Relaxed crystal structures

ZrSe4 (P-3m1), relaxed in r2SCAN+rVV10:
{"group": "P-3m1", "cell": {"a": 3.992, "c": 9.983}, "sites": [["Zr", "1a", 0, 0, 0], ["Se", "2d", "1/3", "2/3", 0.1481], ["Se", "2d", "1/3", "2/3", 0.5432]]}

ZrSe4 (C2/c), relaxed in r2SCAN+rVV10:
{"group": "I2/a", "cell": {"a": 13.901, "b": 10.916, "c": 7.287, "beta": 101.54}, "sites": [["Zr", "8f", 0.1249, 0.0033, 0.0004], ["Se", "8f", 0.2829, 0.1111, 0.2524], ["Se", "8f", 0.27, 0.8946, 0.2502], ["Se", "8f", 0.0015, 0.1951, 0.0524], ["Se", "8f", 0.0294, 0.0439, 0.29]]}

ZrSe4 (P21/m), relaxed in r2SCAN+rVV10:
{"group": "P2_1/m", "cell": {"a": 5.401, "b": 3.785, "c": 13.185, "beta": 102.41}, "sites": [["Zr", "2e", 0.8104, 0.25, 0.1148], ["Se", "2e", 0.2704, 0.25, 0.0392], ["Se", "2e", 0.9057, 0.25, 0.7591], ["Se", "2e", 0.3414, 0.25, 0.7595], ["Se", "2e", 0.3719, 0.25, 0.4721]]}

ZrSe4 (P21), relaxed in r2SCAN+rVV10:
{"group": "P2_1", "cell": {"a": 5.377, "b": 3.786, "c": 36.128, "beta": 91.75}, "sites": [["Zr", "2a", 0.7582, 0.2503, 0.041], ["Zr", "2a", 0.5813, 0.25, 0.3016], ["Zr", "2a", 0.0644, 0.7504, 0.2195], ["Se", "2a", 0.2533, 0.2503, 0.0138], ["Se", "2a", 0.99, 0.7504, 0.0851], ["Se", "2a", 0.5539, 0.7503, 0.0869], ["Se", "2a", 0.0754, 0.2504, 0.2745], ["Se", "2a", 0.5701, 0.7501, 0.2467], ["Se", "2a", 0.8016, 0.7492, 0.348], ["Se", "2a", 0.8327, 0.2504, 0.1755], ["Se", "2a", 0.3654, 0.7506, 0.3453], ["Se", "2a", 0.2688, 0.2504, 0.1737], ["Se", "2a", 0.1334, 0.1596, 0.4266], ["Se", "2a", 0.4782, 0.5249, 0.4487], ["Se", "2a", 0.8201, 0.1518, 0.4721]]}

ZrSe4 (P21), relaxed in r2SCAN+rVV10:
{"group": "P2_1", "cell": {"a": 5.382, "b": 3.787, "c": 71.695, "beta": 89.38}, "sites": [["Zr", "2a", 0.622, 0.2504, 0.0863], ["Zr", "2a", 0.1285, 0.7504, 0.045], ["Zr", "2a", 0.3724, 0.2503, 0.2175], ["Zr", "2a", 0.8789, 0.7503, 0.1762], ["Zr", "2a", 0.1233, 0.25, 0.3487], ["Zr", "2a", 0.6293, 0.7503, 0.3074], ["Se", "2a", 0.1247, 0.2503, 0.0726], ["Se", "2a", 0.6257, 0.7503, 0.0586], ["Se", "2a", 0.8413, 0.7504, 0.1085], ["Se", "2a", 0.9091, 0.2504, 0.0228], ["Se", "2a", 0.4051, 0.7503, 0.1093], ["Se", "2a", 0.3453, 0.2503, 0.0219], ["Se", "2a", 0.8752, 0.2503, 0.2038], ["Se", "2a", 0.3761, 0.7503, 0.1899], ["Se", "2a", 0.5918, 0.7503, 0.2397], ["Se", "2a", 0.6596, 0.2503, 0.154], ["Se", "2a", 0.1556, 0.7503, 0.2406], ["Se", "2a", 0.0957, 0.2503, 0.1531], ["Se", "2a", 0.625, 0.2504, 0.335], ["Se", "2a", 0.1273, 0.7501, 0.3211], ["Se", "2a", 0.3307, 0.7491, 0.372], ["Se", "2a", 0.41, 0.2503, 0.2852], ["Se", "2a", 0.8956, 0.7507, 0.3707], ["Se", "2a", 0.8462, 0.2504, 0.2843], ["Se", "2a", 0.6404, 0.1586, 0.4117], ["Se", "2a", 0.9787, 0.5233, 0.4228], ["Se", "2a", 0.3142, 0.1511, 0.4346], ["Se", "2a", 0.6568, 0.6488, 0.4627], ["Se", "2a", -0.0069, 0.0194, 0.4743], ["Se", "2a", 0.3296, 0.6492, 0.4858]]}

ZrSe4 (P4/mcc), relaxed in r2SCAN+rVV10:
{"group": "P4/mcc", "cell": {"a": 5.957, "c": 6.911}, "sites": [["Zr", "2a", 0, 0, 0.25], ["Se", "8m", 0.1315, 0.3421, 0]]}

ZrSe4 (P4/nbm), relaxed in r2SCAN+rVV10:
{"group": "P4/nbm", "origin": 1, "cell": {"a": 5.939, "c": 6.788}, "sites": [["Zr", "2a", 0, 0, 0], ["Se", "8m", 0.143, 0.643, 0.2407]]}

ZrSe4 (P21/m), relaxed in r2SCAN+rVV10:
{"group": "P2_1/m", "cell": {"a": 9.025, "b": 3.719, "c": 7.917, "beta": 80.23}, "sites": [["Zr", "2e", 0.8172, 0.25, 0.1657], ["Se", "2e", 0.1345, 0.25, 0.0903], ["Se", "2e", 0.1249, 0.25, 0.5978], ["Se", "2e", 0.3712, 0.25, 0.6597], ["Se", "2e", 0.5937, 0.25, 0.9518]]}

ZrSe4 (P21/m), relaxed in r2SCAN+rVV10:
{"group": "P2_1/m", "cell": {"a": 10.529, "b": 3.727, "c": 13.03, "beta": 97.6}, "sites": [["Zr", "2e", 0.1757, 0.25, 0.4683], ["Zr", "2e", 0.6849, 0.25, 0.0165], ["Se", "2e", 0.1225, 0.25, 0.9601], ["Se", "2e", 0.1334, 0.25, 0.2468], ["Se", "2e", 0.2588, 0.25, 0.8306], ["Se", "2e", 0.4545, 0.25, 0.1037], ["Se", "2e", 0.6429, 0.25, 0.5632], ["Se", "2e", 0.7248, 0.25, 0.8052], ["Se", "2e", 0.7054, 0.25, 0.3956], ["Se", "2e", 0.9981, 0.25, 0.6135]]}

ZrSe4 (P21), relaxed in r2SCAN+rVV10:
{"group": "P2_1", "cell": {"a": 3.791, "b": 9.375, "c": 7.689, "beta": 107.27}, "sites": [["Zr", "2a", 0.0388, 0, 0.1839], ["Se", "2a", 0.693, 0.0758, 0.4386], ["Se", "2a", 0.6392, 0.8341, 0.347], ["Se", "2a", 0.366, 0.0776, 0.9324], ["Se", "2a", 0.1856, 0.2816, 0.0758]]}

ZrSe4 (P-1), relaxed in r2SCAN+rVV10:
{"group": "P-1", "cell": {"a": 3.784, "b": 5.363, "c": 36.72, "alpha": 92.03, "beta": 90, "gamma": 90}, "sites": [["Zr", "2i", 0.2504, 0.0941, 0.3312], ["Zr", "2i", 0.2503, 0.7595, 0.0405], ["Zr", "2i", 0.2499, 0.3863, 0.5879], ["Se", "2i", 0.0273, 0.0734, 0.8142], ["Se", "2i", 0.2484, 0.4401, 0.9138], ["Se", "2i", 0.2499, 0.8388, 0.4573], ["Se", "2i", 0.25, 0.6003, 0.3581], ["Se", "2i", 0.2496, 0.2541, 0.0136], ["Se", "2i", 0.2483, 0.706, 0.7145], ["Se", "2i", 0.2501, 0.4008, 0.4555], ["Se", "2i", 0.2497, 0.8928, 0.6147], ["Se", "2i", 0.2506, 0.0041, 0.9167], ["Se", "2i", 0.2505, 0.1421, 0.7117], ["Se", "2i", 0.341, 0.2605, 0.1636], ["Se", "2i", 0.341, 0.5926, 0.208]]}
